Relaxed structures: ZnSe0.25Te0.75/MgS0.5Se0.25Te0.25 on ZnSe0.25Te0.75(001)

Each layer is strained to the substrate's lattice, and an alloy is one quasirandom cell.

Bulk ZnSe0.25Te0.75, strained in its (001) plane (4 Se, 12 Te and 16 Zn atoms), relaxed in r2SCAN+rVV10:
32
Lattice="8.4527 0 0 0 8.4527 0 0 0 11.9502" pbc="T T T"
Zn 0.004 4.123 0.663
Zn 4.221 4.115 0.688
Zn 0.092 0.099 0.754
Zn 4.133 0.109 0.772
Se 2.098 0.056 2.212
Te 6.353 0.053 2.209
Te 2.098 4.182 2.215
Te 6.354 4.177 2.212
Zn 2.106 6.437 3.597
Zn 2.025 2.025 3.725
Zn 6.343 6.345 3.679
Zn 6.438 2.11 3.816
Se 0.024 2.098 5.202
Te 4.21 2.099 5.199
Te 0.018 6.354 5.2
Te 4.206 6.353 5.195
Zn 0.011 4.122 6.644
Zn 4.227 0.011 6.747
Zn 0.001 0.103 6.661
Zn 4.217 4.214 6.729
Te 2.094 0.05 8.244
Te 6.359 0.052 8.245
Te 2.093 4.172 8.245
Te 6.359 4.177 8.247
Zn 2.099 6.338 9.689
Zn 6.35 6.353 9.712
Zn 2.114 2.11 9.876
Zn 6.338 2.1 9.892
Se 0.015 2.09 11.226
Se 4.21 2.091 11.231
Te 0.013 6.358 11.24
Te 4.21 6.357 11.237

Bulk MgS0.5Se0.25Te0.25, strained in its (001) plane (16 Mg, 8 S, 4 Se and 4 Te atoms), relaxed in r2SCAN+rVV10:
32
Lattice="8.4527 0 0 0 8.4527 0 0 0 11.5992" pbc="T T T"
Mg 8.364 4.032 0.632
Mg 4.359 4.128 0.697
Mg 0.077 0.194 0.811
Mg 4.15 0.135 0.878
Se 6.372 0.073 2.247
S 2.08 0.084 2.26
Te 2.103 4.155 2.258
Se 6.388 4.158 2.263
Mg 6.511 6.345 3.639
Mg 1.939 6.516 3.652
Mg 6.341 2.108 3.83
Mg 2.113 1.944 3.874
S 8.451 2.075 5.138
S 4.228 2.069 5.152
S 0.003 6.377 5.165
Te 4.223 6.374 5.179
Mg 0.076 4.197 6.422
Mg 8.43 0.031 6.508
Mg 4.149 4.027 6.61
Mg 4.226 0.195 6.713
S 2.05 0.099 7.892
S 6.386 0.082 7.889
S 2.057 4.13 7.9
Se 6.392 4.12 7.891
Mg 2.106 6.341 9.034
Mg 6.344 6.401 9.1
Mg 6.425 2.012 9.407
Mg 2.008 2.11 9.368
S 0 2.057 10.805
Se 4.215 2.073 10.772
Te 0.017 6.385 10.812
Te 4.208 6.404 10.787

A superlattice of the two layers (24 Mg, 12 S, 12 Se, 24 Te and 24 Zn atoms), relaxed in r2SCAN:
96
Lattice="8.4527 0 0 0 8.4527 0 0 0 35.3727" pbc="T T T"
Zn 0.017 4.224 0.572
Zn 4.204 4.056 0.723
Zn 0.052 8.447 0.719
Zn 4.159 0.145 0.863
Se 2.063 0.041 2.209
Te 2.062 4.2 2.201
Te 6.383 4.191 2.179
Te 6.381 0.036 2.257
Zn 2.096 6.443 3.609
Zn 1.986 2.029 3.705
Zn 6.341 6.321 3.707
Zn 6.476 2.133 3.809
Se 0.028 2.103 5.233
Te 4.209 2.108 5.162
Te 0.017 6.345 5.226
Te 4.199 6.348 5.207
Zn 4.228 0.029 6.742
Zn 0 0.101 6.687
Zn 0.012 4.121 6.681
Zn 4.212 4.2 6.735
Te 2.102 0.051 8.262
Te 6.353 0.051 8.266
Te 2.1 4.175 8.266
Te 6.351 4.173 8.269
Zn 2.107 6.338 9.718
Zn 6.356 6.349 9.741
Zn 2.117 2.115 9.894
Zn 6.337 2.096 9.923
Se 0.02 2.1 11.262
Se 4.207 2.1 11.264
Te 4.215 6.35 11.268
Te 0.02 6.352 11.277
Zn 0.101 0.107 12.737
Zn 4.123 0.11 12.744
Zn 0 4.12 12.683
Zn 4.228 4.115 12.693
Se 2.105 0.061 14.203
Te 6.345 0.063 14.166
Te 2.107 4.185 14.227
Te 6.348 4.177 14.242
Zn 2.109 6.447 15.603
Zn 2.054 2.027 15.739
Zn 6.341 6.388 15.665
Zn 6.408 2.072 15.825
Se 0.021 2.047 17.181
Te 0.014 6.406 17.19
Te 4.213 6.409 17.196
Te 4.213 2.054 17.272
Mg 8.356 4.099 18.683
Mg 0.067 0.136 18.894
Mg 4.336 4.255 18.882
Mg 4.166 8.431 19.085
S 2.054 0.045 20.383
Se 6.406 0.035 20.382
Te 2.051 4.199 20.376
Se 6.413 4.185 20.372
Mg 6.546 6.339 21.787
Mg 1.913 6.522 21.821
Mg 2.107 1.947 21.944
Mg 6.355 2.103 21.921
S 0.006 2.072 23.236
S 4.228 2.07 23.222
S 0.001 6.379 23.338
Te 4.232 6.371 23.283
Mg 0.074 4.177 24.54
Mg 8.446 0.052 24.643
Mg 4.16 4.017 24.697
Mg 4.232 0.202 24.794
S 2.072 0.102 25.998
S 6.382 0.099 25.984
S 2.071 4.127 25.992
Se 6.387 4.118 25.988
Mg 2.11 6.338 27.133
Mg 6.343 6.41 27.174
Mg 6.421 2.021 27.508
Mg 2.03 2.115 27.463
S 0.005 2.072 28.878
Se 4.222 2.063 28.871
Te 0.01 6.388 28.888
Te 4.218 6.384 28.877
Mg 8.332 4.039 30.312
Mg 4.355 4.109 30.398
Mg 0.072 0.206 30.472
Mg 4.154 0.115 30.565
S 2.075 0.097 31.919
Se 6.377 0.088 31.902
Te 2.082 4.151 31.919
Se 6.38 4.141 31.966
Mg 6.524 6.37 33.277
Mg 1.929 6.521 33.288
Mg 2.106 1.951 33.54
Mg 6.348 2.074 33.53
S 0.009 2.056 34.828
S 4.217 2.054 34.831
S 0.007 6.395 34.789
Te 4.22 6.379 34.789
